Relaxed structures: I4/mmm Hf3Te2(001) on P-3m1 La2O2S(0001)

8 cells of Hf3Te2(001) on 7 of La2O2S(0001), with [100] along [1-100]; the film is strained by −3.9% and −4.9% in the plane and +2.9% along its normal. The learned potential PET-MAD placed the film on the substrate, for up to three pairs of terminations. DFT then relaxed up to 6 Å on each side of the interface, with the rest of the substrate held and the rest of the film rigid, and the same atoms of each slab alone.

The interface (48 Hf, 42 La, 42 O, 21 S and 32 Te atoms), relaxed in r2SCAN+rVV10:
185
Lattice="0 7.0017 0 -14.1485 -3.5008 0 0 0 50.4" pbc="T T F"
O -10.111 -1.17 6.505
O -6.069 -1.17 6.505
O -12.133 2.33 6.505
O -8.09 2.33 6.505
O -4.048 2.33 6.505
O -0.005 2.33 6.505
O -2.026 5.831 6.505
La -12.133 -2.337 7.073
La -10.112 1.164 7.073
La -6.07 1.164 7.073
La -2.027 1.164 7.073
La -8.091 4.665 7.073
La -4.049 4.665 7.073
La -0.006 4.665 7.073
S -12.132 0.001 9.041
S -8.09 0.001 9.041
S -4.047 0.001 9.041
S -0.005 0.001 9.041
S -10.111 3.501 9.041
S -6.069 3.501 9.041
S -2.026 3.501 9.041
La -10.113 -1.17 10.998
La -6.071 -1.17 10.998
La -12.134 2.331 10.998
La -8.092 2.331 10.998
La -4.049 2.331 10.998
La -0.007 2.331 10.998
La -2.028 5.832 10.998
O -12.127 -2.334 11.63
O -10.106 1.167 11.63
O -6.064 1.167 11.63
O -2.021 1.167 11.63
O -8.085 4.668 11.63
O -4.042 4.668 11.63
O 0 4.668 11.63
O -10.106 -1.167 13.41
O -6.064 -1.167 13.41
O -12.127 2.334 13.41
O -8.085 2.334 13.41
O -4.042 2.334 13.41
O 0 2.334 13.41
O -2.021 5.835 13.41
La -12.127 -2.334 14.045
La -10.106 1.167 14.045
La -6.064 1.167 14.045
La -2.021 1.167 14.045
La -8.085 4.668 14.045
La -4.042 4.668 14.045
La 0 4.668 14.045
S -12.127 0 15.986
S -8.085 0 15.986
S -4.042 0 15.986
S 0 0 15.986
S -10.106 3.501 15.986
S -6.064 3.501 15.986
S -2.021 3.501 15.986
La -10.106 -1.167 17.927
La -6.064 -1.167 17.927
La -12.127 2.334 17.927
La -8.085 2.334 17.927
La -4.042 2.334 17.927
La 0 2.334 17.927
La -2.021 5.835 17.927
O -12.127 -2.334 18.562
O -10.106 1.167 18.562
O -6.064 1.167 18.562
O -2.021 1.167 18.562
O -8.085 4.668 18.562
O -4.042 4.668 18.562
O 0 4.668 18.562
O -10.106 -1.167 20.342
O -6.064 -1.167 20.342
O -12.127 2.334 20.342
O -8.085 2.334 20.342
O -4.042 2.334 20.342
O 0 2.334 20.342
O -2.021 5.835 20.342
La -12.127 -2.333 20.978
La -10.106 1.168 20.977
La -6.064 1.168 20.977
La -2.021 1.167 20.978
La -8.085 4.669 20.977
La -4.043 4.669 20.977
La 0 4.669 20.977
S -14.147 -3.496 22.914
S -12.131 0.001 22.917
S -8.089 0.003 22.916
S -4.044 0.005 22.914
S -10.102 3.504 22.916
S -6.06 3.502 22.917
S -2.021 3.501 22.918
La -6.064 -1.164 24.85
La -12.127 2.336 24.849
La -2.022 5.835 24.847
La -10.107 -1.158 24.859
La -8.085 2.342 24.858
La -4.043 2.347 24.865
La 0 2.347 24.865
O -12.113 -2.326 25.403
O -10.124 1.173 25.415
O -6.079 1.175 25.404
O -2.022 1.175 25.398
O -8.067 4.674 25.415
O -4.035 4.673 25.422
O -0.008 4.673 25.423
Te -12.618 -0.465 28.326
Te -9.078 -0.46 28.338
Te -9.096 3.041 28.339
Te -5.556 3.036 28.327
Te -2.013 3.034 28.323
Te -5.543 -0.456 28.351
Te -2.012 -0.454 28.358
Te -12.631 3.045 28.352
Hf -10.854 -2.212 29.737
Hf -10.858 1.283 29.74
Hf -7.32 1.289 29.737
Hf -3.782 1.292 29.738
Hf -0.243 1.293 29.738
Hf -7.316 4.784 29.739
Hf -3.78 4.781 29.742
Hf -0.245 4.781 29.743
Hf -12.624 -0.468 31.486
Hf -9.086 -0.467 31.487
Hf -5.55 -0.467 31.488
Hf -2.013 -0.466 31.489
Hf -12.624 3.034 31.488
Hf -9.087 3.033 31.487
Hf -5.55 3.032 31.486
Hf -2.013 3.032 31.487
Hf -10.855 -2.216 33.248
Hf -10.855 1.285 33.248
Hf -7.318 1.285 33.248
Hf -3.781 1.285 33.248
Hf -0.244 1.285 33.248
Hf -7.318 4.786 33.248
Hf -3.781 4.786 33.248
Hf -0.244 4.786 33.248
Te -12.625 -0.465 34.627
Te -9.088 -0.465 34.627
Te -5.55 -0.465 34.627
Te -2.013 -0.466 34.627
Te -12.625 3.035 34.627
Te -9.088 3.035 34.627
Te -5.55 3.035 34.627
Te -2.013 3.035 34.627
Te -10.855 -2.215 37.737
Te -10.855 1.286 37.737
Te -7.318 1.286 37.737
Te -3.781 1.286 37.737
Te -0.244 1.286 37.737
Te -7.318 4.786 37.737
Te -3.781 4.786 37.737
Te -0.244 4.786 37.737
Hf -12.624 -0.466 39.119
Hf -9.087 -0.466 39.119
Hf -5.55 -0.466 39.119
Hf -2.012 -0.466 39.119
Hf -12.624 3.035 39.119
Hf -9.087 3.035 39.119
Hf -5.55 3.035 39.119
Hf -2.012 3.035 39.119
Hf -10.854 -2.217 40.871
Hf -10.854 1.284 40.871
Hf -7.316 1.284 40.871
Hf -3.779 1.284 40.871
Hf -0.242 1.284 40.871
Hf -7.316 4.785 40.871
Hf -3.779 4.785 40.871
Hf -0.242 4.785 40.871
Hf -12.623 -0.466 42.601
Hf -9.086 -0.466 42.601
Hf -5.549 -0.466 42.601
Hf -2.012 -0.466 42.601
Hf -12.623 3.035 42.601
Hf -9.086 3.035 42.601
Hf -5.549 3.035 42.601
Hf -2.012 3.035 42.601
Te -10.854 -2.216 43.978
Te -10.854 1.285 43.978
Te -7.317 1.285 43.978
Te -3.779 1.285 43.978
Te -0.242 1.285 43.978
Te -7.317 4.786 43.978
Te -3.779 4.786 43.978
Te -0.242 4.786 43.978

The strained slab of I4/mmm Hf3Te2(001) alone (48 Hf and 32 Te atoms), relaxed in r2SCAN+rVV10:
80
Lattice="0 7.0017 0 -14.1485 -3.5008 0 0 0 28.8" pbc="T T F"
Te -12.624 -0.446 6.563
Te -9.088 -0.446 6.563
Te -5.551 -0.446 6.563
Te -2.013 -0.446 6.563
Te -12.625 3.055 6.563
Te -9.088 3.054 6.563
Te -5.55 3.054 6.563
Te -2.014 3.054 6.563
Hf -10.856 -2.197 7.964
Hf -10.856 1.304 7.964
Hf -7.319 1.304 7.964
Hf -3.782 1.304 7.964
Hf -0.245 1.304 7.964
Hf -7.319 4.805 7.964
Hf -3.782 4.805 7.964
Hf -0.245 4.805 7.964
Hf -12.625 -0.446 9.708
Hf -9.088 -0.446 9.708
Hf -5.551 -0.446 9.709
Hf -2.013 -0.447 9.709
Hf -12.625 3.055 9.709
Hf -9.088 3.055 9.708
Hf -5.55 3.054 9.709
Hf -2.014 3.055 9.708
Hf -10.856 -2.197 11.466
Hf -10.856 1.304 11.466
Hf -7.319 1.304 11.466
Hf -3.782 1.304 11.466
Hf -0.245 1.304 11.466
Hf -7.319 4.805 11.466
Hf -3.782 4.805 11.466
Hf -0.245 4.805 11.466
Te -12.626 -0.446 12.845
Te -9.088 -0.446 12.845
Te -5.551 -0.446 12.845
Te -2.014 -0.446 12.845
Te -12.626 3.055 12.845
Te -9.088 3.055 12.845
Te -5.551 3.054 12.845
Te -2.014 3.055 12.845
Te -10.856 -2.196 15.955
Te -10.856 1.305 15.955
Te -7.319 1.305 15.955
Te -3.782 1.305 15.955
Te -0.245 1.305 15.955
Te -7.319 4.806 15.955
Te -3.782 4.806 15.955
Te -0.245 4.806 15.955
Hf -12.625 -0.446 17.337
Hf -9.088 -0.446 17.337
Hf -5.55 -0.446 17.337
Hf -2.013 -0.446 17.337
Hf -12.625 3.054 17.337
Hf -9.088 3.054 17.337
Hf -5.55 3.054 17.337
Hf -2.013 3.054 17.337
Hf -10.854 -2.198 19.089
Hf -10.854 1.303 19.089
Hf -7.317 1.303 19.089
Hf -3.78 1.303 19.089
Hf -0.243 1.303 19.089
Hf -7.317 4.804 19.089
Hf -3.78 4.804 19.089
Hf -0.243 4.804 19.089
Hf -12.624 -0.447 20.82
Hf -9.087 -0.447 20.82
Hf -5.55 -0.447 20.82
Hf -2.013 -0.447 20.82
Hf -12.624 3.054 20.82
Hf -9.087 3.054 20.82
Hf -5.55 3.054 20.82
Hf -2.013 3.054 20.82
Te -10.855 -2.197 22.196
Te -10.855 1.304 22.196
Te -7.317 1.304 22.196
Te -3.78 1.304 22.196
Te -0.243 1.304 22.196
Te -7.317 4.805 22.196
Te -3.78 4.805 22.196
Te -0.243 4.805 22.196
